Relaxed structures from a DFT study of a vacancy of O in InGaZnO4 (P2/m)

They can include metastable forms and reference structures, such as a clean host or a free molecule. Learned potentials proposed many of the starting structures, and made any amorphous part.

A periodic cell (Ga24In24O95Zn24, charge +1, net moment 1 μB), relaxed in HSE06:
167
Lattice="-6.6269 -7.6318 8.5523 -6.6422 7.5823 -8.6074 -3.3892 -9.5682 -8.6349" pbc="T T T"
O -9.961 -1.945 -14.956
Ga -8.35 -2.914 -14.744
O -13.346 -5.795 -12.836
O -6.711 -5.784 -12.812
O -8.362 -2.919 -12.802
O -9.989 -0.076 -12.807
O -10.007 -5.77 -12.696
O -11.652 -2.9 -12.675
O -8.322 2.805 -12.649
In -11.677 -4.832 -11.694
In -8.365 -4.822 -11.691
In -10.007 -1.968 -11.664
In -6.692 -1.961 -11.679
In -8.336 0.892 -11.652
O -11.71 -6.754 -10.711
O -6.716 -3.883 -10.687
O -8.364 -1.026 -10.668
O -8.365 -6.725 -10.57
O -10.012 -3.872 -10.562
Ga -13.363 -9.612 -8.659
Zn -11.682 -6.738 -8.723
Zn -5.041 -6.715 -8.702
Zn -6.692 -3.864 -8.706
Zn -8.339 -1.011 -8.684
Ga -6.72 -9.589 -8.622
Ga -8.374 -6.732 -8.63
Ga -10.027 -3.879 -8.62
Ga -5.032 -1.01 -8.599
Ga -6.675 1.85 -8.589
Ga -8.32 4.711 -8.588
O -13.397 -7.733 -8.467
O -6.759 -7.702 -8.425
O -8.409 -4.85 -8.415
O -10.064 -1.991 -8.42
O -6.715 3.732 -8.387
O -9.973 -7.652 -8.326
O -11.624 -4.804 -8.327
O -4.985 -4.779 -8.298
O -6.632 -1.932 -8.294
O -8.28 0.928 -8.296
O -13.381 -9.619 -6.497
O -6.738 -9.604 -6.476
O -15.023 -6.771 -6.501
O -8.394 -6.751 -6.458
O -10.048 -3.893 -6.469
O -3.395 -3.87 -6.452
O -11.689 -1.054 -6.458
O -9.954 -9.552 -6.379
O -11.607 -6.698 -6.368
O -13.254 -3.853 -6.355
O -5.048 -1.021 -6.442
O -6.697 1.839 -6.439
O -8.344 4.708 -6.435
O -4.959 -6.675 -6.331
O -6.612 -3.819 -6.323
O -8.266 -0.967 -6.344
O -9.901 1.895 -6.345
O -4.924 4.772 -6.316
Ga -8.339 -10.506 -6.157
Ga -9.997 -7.669 -6.178
Ga -3.347 -7.648 -6.15
Ga -11.64 -4.821 -6.155
Ga -4.996 -4.791 -6.163
Ga -6.652 -1.937 -6.152
Zn -11.678 -10.525 -6.1
Zn -5.032 -10.51 -6.056
Zn -13.322 -7.685 -6.092
Zn -6.681 -7.666 -6.098
Zn -8.337 -4.809 -6.099
Zn -9.97 -1.97 -6.058
Ga -8.29 0.913 -6.134
Zn -3.363 -1.952 -6.021
Zn -5.008 0.908 -6.034
Zn -6.641 3.78 -6.046
O -9.995 -13.412 -4.173
O -8.352 -10.516 -4.214
O -10.01 -7.685 -4.227
O -11.636 -4.829 -4.207
O -4.994 -4.788 -4.212
O -13.301 -1.97 -4.22
O -6.66 -1.922 -4.201
O -8.312 0.91 -4.196
O -11.638 -10.53 -4.119
O -13.292 -7.671 -4.107
O -6.657 -7.663 -4.105
O -8.319 -4.788 -4.105
O -9.941 -1.95 -4.071
O -11.624 0.924 -4.141
O -4.965 0.937 -4.053
O -3.326 -1.921 -4.038
In -8.349 -6.724 -3.166
In -4.994 -6.707 -3.158
In -6.658 -3.827 -3.162
In -11.673 -12.448 -3.141
In -8.351 -12.433 -3.119
In -10.001 -9.58 -3.087
In -6.685 -9.557 -3.066
In -11.647 -6.729 -3.089
In -13.295 -3.879 -3.101
In -9.974 -3.868 -3.065
In -11.628 -1.01 -3.101
In -8.309 -0.992 -3.06
In -9.959 1.866 -3.092
In -6.645 1.88 -3.065
In -3.347 -3.839 -3.037
In -4.994 -0.978 -3.043
In -1.675 -0.977 -3.033
In -3.331 1.892 -3.044
O -11.692 -14.36 -2.139
O -6.715 -11.479 -2.096
O -8.356 -8.597 -2.073
O -9.972 -5.798 -2.071
O -11.651 -2.926 -2.093
O -5.047 -2.917 -2.052
O -6.671 -0.039 -2.065
O -8.36 -14.34 -2.011
O -10.005 -11.503 -2.006
O -11.654 -8.636 -1.989
O -13.296 -5.778 -1.979
O -3.401 -5.769 -2.047
O -6.656 -5.746 -2.047
O -9.974 -0.037 -1.977
O -5.024 -8.553 -1.929
O -8.272 -2.925 -1.934
O -1.677 -2.879 -1.925
O -3.318 -0.01 -1.936
Ga -6.649 -5.743 -0.216
Ga -8.362 -14.343 -0.055
Ga -10.007 -11.492 -0.054
Zn -6.686 -11.476 -0.108
Zn -8.329 -8.61 -0.085
Zn -9.967 -5.769 -0.085
Zn -3.336 -5.727 -0.069
Zn -11.629 -2.906 -0.106
Zn -4.981 -2.877 -0.072
Zn -6.642 -0.022 -0.078
Ga -5.035 -8.609 0.006
Ga -8.325 -2.907 0.001
O -8.4 -12.465 0.14
O -10.044 -9.608 0.134
O -9.963 -15.263 0.242
O -11.687 -6.76 0.154
O -8.361 -1.024 0.174
O -1.718 -0.991 0.199
O -6.63 -9.534 0.294
O -5.128 -6.68 0.336
O -6.699 -3.956 0.332
O -9.919 -3.834 0.285
O -3.281 -3.795 0.317
O -11.566 -0.97 0.277
O -4.933 -0.943 0.297
O -8.157 -6.619 0.409
O -8.351 -2.904 2.134
O -8.278 -8.59 2.231
O -9.921 -5.73 2.224
O -4.91 -2.821 2.263
Ga -6.655 -9.557 2.45
Ga -9.951 -3.841 2.441
Zn -8.327 -12.426 2.521
Ga -8.321 -6.712 2.457
Zn -4.945 -6.71 2.514
Zn -6.635 -3.776 2.51
Ga -3.297 -3.8 2.47
O -8.282 -6.689 4.367
In -6.63 -5.733 5.523
O -6.651 -7.649 6.501
Zn -6.629 -7.635 8.496

A periodic cell (Ga24In24O95Zn24), relaxed in HSE06:
167
Lattice="-6.6269 -7.6318 8.5523 -6.6422 7.5823 -8.6074 -3.3892 -9.5682 -8.6349" pbc="T T T"
O -9.964 -1.948 -14.951
O -13.342 -5.804 -12.83
O -6.711 -5.779 -12.796
O -8.368 -2.926 -12.802
O -10.013 -0.076 -12.803
O -9.998 -5.774 -12.694
O -11.654 -2.924 -12.691
O -8.31 2.825 -12.68
In -11.677 -4.842 -11.698
In -8.36 -4.828 -11.677
In -10.01 -1.975 -11.683
In -8.328 0.896 -11.719
O -11.697 -6.755 -10.705
O -6.715 -3.856 -10.691
O -8.336 -1.008 -10.708
O -8.364 -6.734 -10.561
O -10.013 -3.876 -10.563
Ga -13.354 -9.589 -8.657
Ga -14.98 -6.772 -8.658
Zn -11.698 -6.755 -8.707
Zn -5.034 -6.718 -8.681
Zn -6.689 -3.859 -8.703
Zn -8.332 -1.006 -8.705
Ga -6.72 -9.591 -8.621
Ga -8.373 -6.735 -8.616
Ga -10.019 -3.886 -8.618
Ga -5.035 -1.004 -8.601
Ga -6.68 1.849 -8.602
O -13.393 -7.734 -8.534
O -6.758 -7.708 -8.417
O -8.402 -4.853 -8.427
O -10.049 -1.999 -8.433
O -6.714 3.731 -8.404
O -9.982 -7.65 -8.307
O -11.616 -4.821 -8.31
O -4.987 -4.779 -8.302
O -6.633 -1.925 -8.302
O -8.277 0.925 -8.304
O -6.741 -9.603 -6.466
O -8.397 -6.747 -6.464
O -10.042 -3.9 -6.472
O -11.684 -1.038 -6.471
O -13.382 -9.552 -6.423
O -9.95 -9.557 -6.376
O -14.962 -6.815 -6.422
O -3.403 -3.872 -6.439
O -13.25 -3.838 -6.376
O -5.051 -1.016 -6.44
O -6.7 1.841 -6.44
O -8.346 4.692 -6.441
O -11.653 -6.728 -6.312
O -4.957 -6.672 -6.34
O -6.615 -3.819 -6.337
O -8.262 -0.965 -6.338
O -9.908 1.888 -6.344
O -4.918 4.776 -6.315
Ga -14.966 -10.533 -6.197
Ga -8.34 -10.526 -6.165
Ga -10.004 -7.674 -6.176
Ga -11.648 -4.827 -6.176
Zn -11.682 -10.53 -6.119
Zn -5.035 -10.521 -6.07
Zn -6.682 -7.663 -6.072
Ga -3.336 -7.646 -6.142
Zn -8.332 -4.81 -6.07
Ga -5.004 -4.791 -6.136
Zn -9.979 -1.961 -6.075
Ga -6.651 -1.937 -6.137
Ga -8.298 0.917 -6.136
Zn -3.345 -1.935 -6.041
Zn -4.994 0.921 -6.044
Zn -6.636 3.78 -6.045
Zn -13.329 -7.696 -5.673
O -8.346 -10.531 -4.222
O -9.995 -7.687 -4.231
O -11.653 -4.812 -4.231
O -5.013 -4.795 -4.192
O -13.294 -1.959 -4.223
O -6.658 -1.941 -4.192
O -8.307 0.913 -4.193
O -10.001 -13.382 -4.121
O -11.629 -10.535 -4.125
O -6.658 -7.649 -4.086
O -8.307 -4.793 -4.084
O -9.954 -1.95 -4.091
O -3.318 -1.912 -4.056
O -11.598 0.915 -4.087
O -4.967 0.937 -4.056
In -13.309 -9.583 -3.169
In -11.68 -6.744 -3.165
In -11.669 -12.449 -3.116
In -8.352 -12.436 -3.114
In -9.995 -9.584 -3.104
In -6.682 -9.568 -3.087
In -8.338 -6.714 -3.093
In -5.015 -6.7 -3.076
In -13.296 -3.864 -3.106
In -9.984 -3.863 -3.087
In -6.664 -3.846 -3.075
In -3.345 -3.833 -3.065
In -11.625 -1.004 -3.095
In -8.311 -0.994 -3.084
In -4.993 -0.979 -3.056
In -9.957 1.861 -3.062
In -6.641 1.874 -3.063
In -1.673 -0.964 -3.042
In -3.323 1.886 -3.046
O -11.694 -14.367 -2.117
O -6.712 -11.49 -2.089
O -8.358 -8.632 -2.096
O -10.037 -5.796 -2.121
O -3.352 -5.762 -2.085
O -11.656 -2.919 -2.092
O -5.019 -2.901 -2.067
O -6.671 -0.045 -2.06
O -8.367 -14.331 -1.998
O -9.997 -11.489 -1.986
O -11.664 -8.627 -2.007
O -5.012 -8.605 -1.961
O -13.302 -5.788 -2.008
O -6.668 -5.75 -1.961
O -8.315 -2.894 -1.956
O -9.959 -0.058 -1.97
O -1.677 -2.872 -1.935
O -3.324 -0.016 -1.93
Zn -6.681 -11.474 -0.104
Zn -8.332 -8.615 -0.108
Zn -9.986 -5.765 -0.134
Zn -3.339 -5.738 -0.096
Zn -11.622 -2.9 -0.103
Zn -4.991 -2.883 -0.079
Zn -6.642 -0.025 -0.074
Ga -10.011 -11.495 -0.043
Ga -5.023 -8.608 -0.017
Ga -6.676 -5.754 -0.017
Ga -8.328 -2.899 -0.013
Ga -1.684 -2.877 0.01
O -10.051 -9.61 0.147
O -8.399 -12.479 0.184
O -11.699 -6.756 0.152
O -5.06 -6.724 0.177
O -6.713 -3.87 0.188
O -8.372 -1.011 0.21
O -1.717 -0.994 0.21
O -9.94 -15.253 0.281
O -6.622 -9.532 0.276
O -8.279 -6.675 0.276
O -9.922 -3.833 0.274
O -3.283 -3.803 0.304
O -11.545 -0.959 0.308
O -4.932 -0.945 0.306
O -6.694 -5.769 2.139
O -8.349 -2.909 2.14
O -8.256 -8.571 2.234
O -9.905 -5.718 2.246
O -4.913 -2.84 2.266
Ga -6.643 -9.542 2.441
Ga -8.295 -6.689 2.442
Ga -9.942 -3.838 2.447
Zn -8.317 -12.434 2.486
Zn -4.984 -6.682 2.534
Zn -6.639 -3.827 2.528
Ga -3.302 -3.814 2.47
O -8.298 -6.696 4.388
In -6.632 -5.732 5.512
O -6.653 -7.647 6.523
Zn -6.622 -7.63 8.511
